Relaxed structures: Fd-3m LaNi2(100) on P-3m1 Sb2Te(0001)

3 cells of LaNi2(100) on 5 of Sb2Te(0001), with [001] along [1-100]; the film is strained by +2.7% and −1.1% in the plane and −1.1% along its normal. The learned potential PET-MAD placed the film on the substrate, for up to three pairs of terminations. DFT then relaxed up to 6 Å on each side of the interface, with the rest of the substrate held and the rest of the film rigid, and the same atoms of each slab alone.

The interface (21 La, 42 Ni, 30 Sb and 15 Te atoms), relaxed in r2SCAN+rVV10:
108
Lattice="0 7.4751 0 -10.7893 -3.7375 0 0 0 44.8" pbc="T T F"
Sb -10.785 -3.735 7.254
Sb -8.627 0.003 7.254
Sb -4.311 0.003 7.254
Sb -6.469 3.74 7.254
Sb -2.154 3.74 7.254
Sb -10.784 -1.238 8.769
Sb -6.468 -1.238 8.769
Sb -8.626 2.5 8.769
Sb -4.31 2.499 8.769
Sb -2.152 6.237 8.769
Sb -8.635 -2.494 11.071
Sb -6.477 1.243 11.071
Sb -2.162 1.243 11.071
Sb -4.319 4.981 11.071
Sb -0.004 4.981 11.071
Sb -8.632 0 12.585
Sb -4.316 0 12.585
Sb 0 0 12.585
Sb -6.474 3.737 12.585
Sb -2.158 3.737 12.585
Te -6.474 -1.246 15.136
Te -8.632 2.492 15.136
Te -4.316 2.492 15.136
Te 0 2.492 15.136
Te -2.158 6.229 15.136
Sb -8.632 -2.492 16.826
Sb -6.474 1.246 16.826
Sb -2.158 1.246 16.826
Sb -4.316 4.983 16.826
Sb 0 4.983 16.826
Te -2.2 3.739 18.594
Te -6.417 3.721 18.674
Te -4.242 -0.046 18.821
Te -8.703 0.11 18.777
Te -10.695 -3.672 18.877
Sb -10.711 -1.215 20.416
Sb -6.604 -1.458 20.573
Sb -2.397 6.028 20.668
Sb -4.485 4.045 21.446
Sb -8.856 4.394 21.645
Te -6.427 1.349 21.935
Te -2.511 1.038 22.288
Te -0.156 4.923 23.164
La -4.791 -0.565 23.837
Te -7.861 -1.576 24.01
La -8.092 2.391 24.349
La -0.285 1.822 24.36
Te -4.047 3.896 24.371
Ni -2.625 0.59 24.804
Ni -9.408 0.139 25.006
Ni -6.36 4.355 25.239
La -1.435 5.36 26.115
Ni -3.481 -0.444 26.751
Ni -1.585 1.335 26.811
Ni -4.984 5.234 26.829
Ni -10.679 -0.586 26.895
Ni -8.899 1.387 26.97
Ni -7.163 3.064 27.011
La -4.378 2.213 27.076
La -7.888 -1.403 27.241
Ni -1.748 3.196 28.436
Ni -10.572 -2.413 28.461
Ni -5.213 -0.482 28.484
Ni -6.982 1.232 28.518
Ni -8.959 3.311 28.496
Ni -3.342 5.026 28.493
La -2.326 0.241 29.182
La -9.931 0.613 29.223
La -6.108 4.129 29.288
Ni -8.81 -2.309 30.194
Ni -7.045 -0.55 30.204
Ni -5.158 1.336 30.172
Ni -3.451 3.134 30.16
Ni -1.652 5.055 30.242
Ni -10.6 3.263 30.275
La -4.32 -1.454 31.113
La -7.917 2.283 31.113
La -0.724 2.283 31.113
Ni -7.051 -2.37 32.002
Ni -8.789 -0.546 31.999
Ni -1.596 -0.546 31.999
Ni -10.648 1.367 32.002
Ni -3.455 1.367 32.002
Ni -5.193 3.192 31.999
La -9.724 -3.33 32.906
La -6.128 0.407 32.906
La -2.531 4.145 32.906
Ni -10.543 -0.467 33.699
Ni -3.35 -0.467 33.699
Ni -8.89 1.29 33.696
Ni -1.697 1.29 33.696
Ni -6.947 3.271 33.699
Ni -5.293 5.027 33.696
Ni -10.671 -2.337 35.263
La -7.937 -1.444 35.339
Ni -5.173 -0.574 35.255
Ni -7.074 1.401 35.263
La -4.34 2.293 35.339
Ni -8.77 3.164 35.255
Ni -1.577 3.164 35.255
Ni -3.478 5.138 35.263
La -0.744 6.031 35.339
Ni -9.713 -3.33 37.163
Ni -6.117 0.408 37.163
Ni -2.52 4.145 37.163
La -4.343 -1.438 37.627
La -7.939 2.299 37.627
La -0.746 2.299 37.627

The strained slab of Fd-3m LaNi2(100) alone (21 La and 42 Ni atoms), relaxed in r2SCAN+rVV10:
63
Lattice="0 7.4751 0 -10.7893 -3.7375 0 0 0 26.88" pbc="T T F"
La -4.296 -1.467 6.815
La -7.897 2.276 6.816
La -0.704 2.277 6.815
Ni -9.71 0.433 7.368
Ni -2.506 0.423 7.368
Ni -6.104 4.159 7.367
La -7.891 -1.459 9.141
La -4.297 2.275 9.137
La -0.698 6.017 9.137
Ni -10.632 -0.587 9.245
Ni -3.443 -0.588 9.243
Ni -8.735 1.403 9.247
Ni -1.543 1.406 9.246
Ni -7.038 3.151 9.246
Ni -5.141 5.14 9.246
Ni -10.501 -2.466 10.798
Ni -5.271 -0.455 10.799
Ni -6.904 1.271 10.798
Ni -8.868 3.283 10.799
Ni -1.675 3.284 10.798
Ni -3.308 5.008 10.797
La -9.687 0.412 11.64
La -2.492 0.411 11.638
La -6.087 4.147 11.64
Ni -8.758 -2.363 12.516
Ni -7.018 -0.558 12.515
Ni -5.161 1.374 12.516
Ni -10.614 3.18 12.516
Ni -3.42 3.18 12.515
Ni -1.566 5.112 12.517
La -4.289 -1.458 13.444
La -7.886 2.279 13.444
La -0.693 2.279 13.444
Ni -7.02 -2.374 14.333
Ni -8.758 -0.55 14.33
Ni -10.617 1.363 14.333
Ni -3.424 1.363 14.333
Ni -5.162 3.188 14.33
Ni -1.565 6.925 14.33
La -9.693 -3.334 15.237
La -6.097 0.403 15.237
La -2.5 4.141 15.237
Ni -10.512 -0.471 16.03
Ni -3.319 -0.471 16.03
Ni -8.859 1.286 16.027
Ni -1.666 1.286 16.027
Ni -6.916 3.267 16.03
Ni -5.262 5.024 16.027
Ni -10.64 -2.341 17.594
Ni -5.142 -0.578 17.586
Ni -7.043 1.397 17.594
Ni -8.739 3.16 17.586
Ni -1.546 3.16 17.586
Ni -3.447 5.134 17.594
La -7.906 -1.448 17.67
La -4.309 2.289 17.67
La -0.713 6.027 17.67
Ni -9.682 -3.334 19.494
Ni -6.085 0.404 19.494
Ni -2.489 4.141 19.494
La -4.312 -1.442 19.958
La -7.908 2.295 19.958
La -0.715 2.295 19.958

The interface (21 La, 42 Ni, 30 Sb and 15 Te atoms), relaxed in r2SCAN+rVV10:
108
Lattice="0 7.4751 0 -10.7893 -3.7375 0 0 0 43.2" pbc="T T F"
Te -6.473 -1.245 6.668
Te -8.631 2.493 6.668
Te -4.315 2.493 6.668
Te 0 2.493 6.668
Te -2.158 6.23 6.668
Sb -8.627 -2.487 8.347
Sb -10.785 1.25 8.347
Sb -6.469 1.25 8.347
Sb -2.153 1.25 8.347
Sb -4.311 4.988 8.347
Te -8.631 0.002 10.31
Te -4.315 0.002 10.31
Te 0.001 0.002 10.31
Te -6.473 3.739 10.31
Te -2.157 3.739 10.31
Sb -6.474 -1.246 12.229
Sb -8.632 2.492 12.229
Sb -4.316 2.492 12.229
Sb 0 2.492 12.229
Sb -2.158 6.229 12.229
Te -8.632 -2.492 13.92
Te -6.474 1.246 13.92
Te -2.158 1.246 13.92
Te -4.316 4.983 13.92
Te 0 4.983 13.92
Sb -8.632 0 16.471
Sb -4.316 0 16.471
Sb 0 0 16.471
Sb -6.474 3.737 16.471
Sb -2.158 3.737 16.471
Sb -6.475 -1.24 17.946
Sb -8.639 2.501 17.962
Sb -4.262 2.479 18.038
Sb -2.131 6.237 18.033
Sb -10.778 -1.198 18.061
Sb -10.638 1.457 20.102
Sb -8.68 -2.487 20.25
Sb -2.123 1.204 20.337
Sb -4.537 4.966 20.354
Sb -7.829 0.255 20.803
Sb -4.678 0.221 21.443
Sb -2.071 3.979 21.57
Sb -6.771 3.302 21.692
Sb -10.075 -2.702 22.712
La -9.928 1.542 23.245
La -2.268 1.317 23.632
Sb -7.365 -0.657 23.766
Ni -7.841 4.203 23.795
La -4.674 4.838 23.768
Ni -4.826 0.135 23.906
Ni -1.677 4.337 23.99
Ni -9.229 3.163 25.643
La -6.695 2.06 25.671
Ni -0.204 5.127 25.746
La -9.938 -1.435 25.805
Ni -3.848 1.4 25.804
Ni -7.232 -2.387 25.856
Ni -5.605 -0.657 25.902
Ni -2.118 3.125 25.864
La -2.769 6.132 26.34
Ni -9.14 1.276 27.349
Ni -1.896 1.253 27.393
Ni -3.913 3.241 27.4
Ni -0.169 6.983 27.388
Ni -7.447 -0.514 27.458
Ni -5.5 4.981 27.462
La -1.011 4.014 28.233
La -8.264 4.066 28.184
La -4.764 0.503 28.273
Ni -9.207 -0.59 29.113
Ni -1.982 -0.59 29.14
Ni -7.396 1.348 29.118
Ni -0.144 1.304 29.124
Ni -3.73 5.068 29.139
Ni -5.61 3.172 29.155
La -6.476 -1.501 30.056
La -10.072 2.237 30.056
La -2.879 2.237 30.056
Ni -9.206 -2.417 30.945
Ni -3.751 -0.592 30.942
Ni -5.61 1.321 30.945
Ni -7.348 3.145 30.942
Ni -0.155 3.145 30.942
Ni -2.013 5.058 30.945
La -8.283 0.361 31.849
La -1.09 0.361 31.849
La -4.686 4.098 31.849
Ni -7.449 -2.494 32.639
Ni -5.505 -0.513 32.642
Ni -3.852 1.243 32.639
Ni -9.102 3.224 32.642
Ni -1.909 3.224 32.642
Ni -0.256 4.981 32.639
Ni -7.328 -0.62 34.197
Ni -9.23 1.354 34.206
Ni -2.037 1.354 34.206
Ni -3.732 3.117 34.197
Ni -5.633 5.092 34.206
Ni -0.136 6.855 34.197
La -10.092 -1.491 34.282
La -6.496 2.247 34.282
La -2.899 5.984 34.282
Ni -8.272 0.361 36.105
Ni -1.079 0.361 36.105
Ni -4.675 4.099 36.105
La -6.498 -1.485 36.57
La -10.094 2.253 36.57
La -2.901 2.253 36.57

The interface (21 La, 42 Ni, 30 Sb and 15 Te atoms), relaxed in r2SCAN+rVV10:
108
Lattice="0 7.4751 0 -10.7893 -3.7375 0 0 0 43.2" pbc="T T F"
Te -6.473 -1.245 7.189
Te -8.631 2.493 7.189
Te -4.315 2.493 7.189
Te 0 2.493 7.189
Te -2.158 6.23 7.189
Sb -8.627 -2.487 8.868
Sb -10.785 1.25 8.868
Sb -6.469 1.25 8.868
Sb -2.153 1.25 8.868
Sb -4.311 4.988 8.868
Te -8.631 0.002 10.831
Te -4.315 0.002 10.831
Te 0.001 0.002 10.831
Te -6.473 3.739 10.831
Te -2.157 3.739 10.831
Sb -6.474 -1.246 12.75
Sb -8.632 2.492 12.75
Sb -4.316 2.492 12.75
Sb 0 2.492 12.75
Sb -2.158 6.229 12.75
Te -8.632 -2.492 14.441
Te -6.474 1.246 14.441
Te -2.158 1.246 14.441
Te -4.316 4.983 14.441
Te 0 4.983 14.441
Sb -8.632 0 16.992
Sb -4.316 0 16.992
Sb 0 0 16.992
Sb -6.474 3.737 16.992
Sb -2.158 3.737 16.992
Sb -6.494 -1.23 18.538
Sb -4.343 2.49 18.497
Sb -0.02 2.523 18.55
Sb -2.131 6.257 18.52
Sb -8.613 2.485 18.555
Sb -2.118 1.299 20.588
Sb -6.37 1.18 20.844
Sb -0.17 5.158 20.777
Sb -8.736 -2.525 20.893
Sb -2.817 4.084 21.331
Sb -3.612 -0.567 22.241
Sb -8.747 0.1 22.162
Sb -6.623 3.645 22.359
Sb -0.264 0.742 22.619
Sb -3.31 3.026 24.083
La -0.851 5.385 24.135
La -5.882 0.601 24.155
Ni -2.386 0.603 24.268
Ni -7.803 2.438 24.377
Ni -9.26 0.478 24.545
Ni -0.597 2.377 24.505
Ni -5.626 4.201 24.524
Ni -3.964 5.935 24.519
La -8.638 -2.401 24.811
Ni -0.441 0.441 26.141
Ni -5.9 -1.43 26.185
Ni -9.464 2.372 26.179
Ni -7.66 0.396 26.301
Ni -2.233 2.407 26.288
Ni -3.884 4.231 26.261
La -3.132 -0.392 26.747
La -6.509 3.138 26.838
La -10.485 -0.371 26.991
Ni -9.373 -3.247 27.859
Ni -7.671 -1.466 27.899
Ni -5.785 0.462 27.936
Ni -0.45 6.088 27.911
Ni -4.002 2.325 28.01
Ni -2.228 4.277 28.004
La -1.323 1.322 28.803
La -8.488 1.454 28.782
La -4.916 5.196 28.789
Ni -9.403 -1.388 29.717
Ni -4.015 0.482 29.707
Ni -5.807 2.35 29.717
Ni -7.611 4.219 29.707
Ni -0.418 4.219 29.707
Ni -2.21 6.087 29.717
La -6.709 -0.456 30.613
La -10.305 3.281 30.613
La -3.112 3.281 30.613
Ni -4.011 -1.388 31.505
Ni -9.415 0.472 31.505
Ni -2.222 0.472 31.505
Ni -7.608 2.35 31.505
Ni -0.415 2.35 31.505
Ni -5.819 4.209 31.505
La -8.507 -2.32 32.383
La -4.911 1.418 32.383
La -1.314 5.155 32.383
Ni -5.775 -1.433 33.317
Ni -7.655 0.514 33.315
Ni -0.462 0.514 33.315
Ni -9.372 2.305 33.317
Ni -2.179 2.305 33.317
Ni -4.059 4.251 33.315
La -10.317 -0.465 34.193
La -3.124 -0.465 34.193
La -6.72 3.273 34.193
Ni -7.593 -1.359 34.959
Ni -5.839 0.44 34.956
Ni -3.996 2.379 34.959
Ni -9.435 4.177 34.956
Ni -2.243 4.177 34.956
Ni -0.4 6.117 34.959
La -8.52 1.412 36.03
La -1.327 1.412 36.03
La -4.923 5.149 36.03

The strained slab of Fd-3m LaNi2(100) alone (21 La and 42 Ni atoms), relaxed in r2SCAN+rVV10:
63
Lattice="0 7.4751 0 -10.7893 -3.7375 0 0 0 25.6" pbc="T T F"
La -8.506 -2.33 7.126
Ni -9.425 0.512 7.122
Ni -2.228 0.51 7.119
La -4.893 1.417 7.104
Ni -7.587 2.297 7.121
Ni -0.395 2.303 7.12
Ni -5.824 4.245 7.118
La -1.325 5.135 7.114
Ni -3.992 6.039 7.118
Ni -5.875 -1.334 8.611
Ni -7.539 0.399 8.611
Ni -0.346 0.406 8.611
Ni -9.47 2.411 8.611
Ni -2.276 2.407 8.613
Ni -3.942 4.144 8.611
La -10.303 -0.459 9.437
La -3.111 -0.46 9.437
La -6.702 3.269 9.435
Ni -7.619 -1.408 10.344
Ni -5.798 0.479 10.346
Ni -4.02 2.332 10.345
Ni -9.392 4.22 10.344
Ni -2.2 4.221 10.344
Ni -0.424 6.071 10.345
La -8.503 1.407 11.244
La -1.309 1.406 11.245
La -4.909 5.144 11.245
Ni -4.011 0.474 12.143
Ni -7.608 4.212 12.143
Ni -0.415 4.212 12.143
Ni -9.399 -1.395 12.152
Ni -5.803 2.342 12.152
Ni -2.207 6.08 12.152
La -6.705 -0.463 13.049
La -10.302 3.274 13.049
La -3.109 3.274 13.049
Ni -9.411 0.464 13.94
Ni -2.218 0.464 13.94
Ni -7.604 2.342 13.941
Ni -0.411 2.342 13.941
Ni -5.815 4.202 13.94
Ni -4.007 6.08 13.941
La -8.503 -2.327 14.818
La -4.907 1.41 14.818
La -1.31 5.148 14.818
Ni -7.652 0.506 15.75
Ni -0.459 0.506 15.75
Ni -4.055 4.244 15.75
Ni -5.771 -1.44 15.752
Ni -9.368 2.298 15.752
Ni -2.175 2.298 15.752
La -10.313 -0.472 16.628
La -3.12 -0.472 16.628
La -6.716 3.265 16.628
Ni -7.589 -1.366 17.395
Ni -5.835 0.432 17.392
Ni -3.992 2.372 17.395
Ni -9.432 4.17 17.392
Ni -2.239 4.17 17.392
Ni -0.396 6.109 17.395
La -8.516 1.404 18.465
La -1.323 1.404 18.465
La -4.92 5.142 18.465
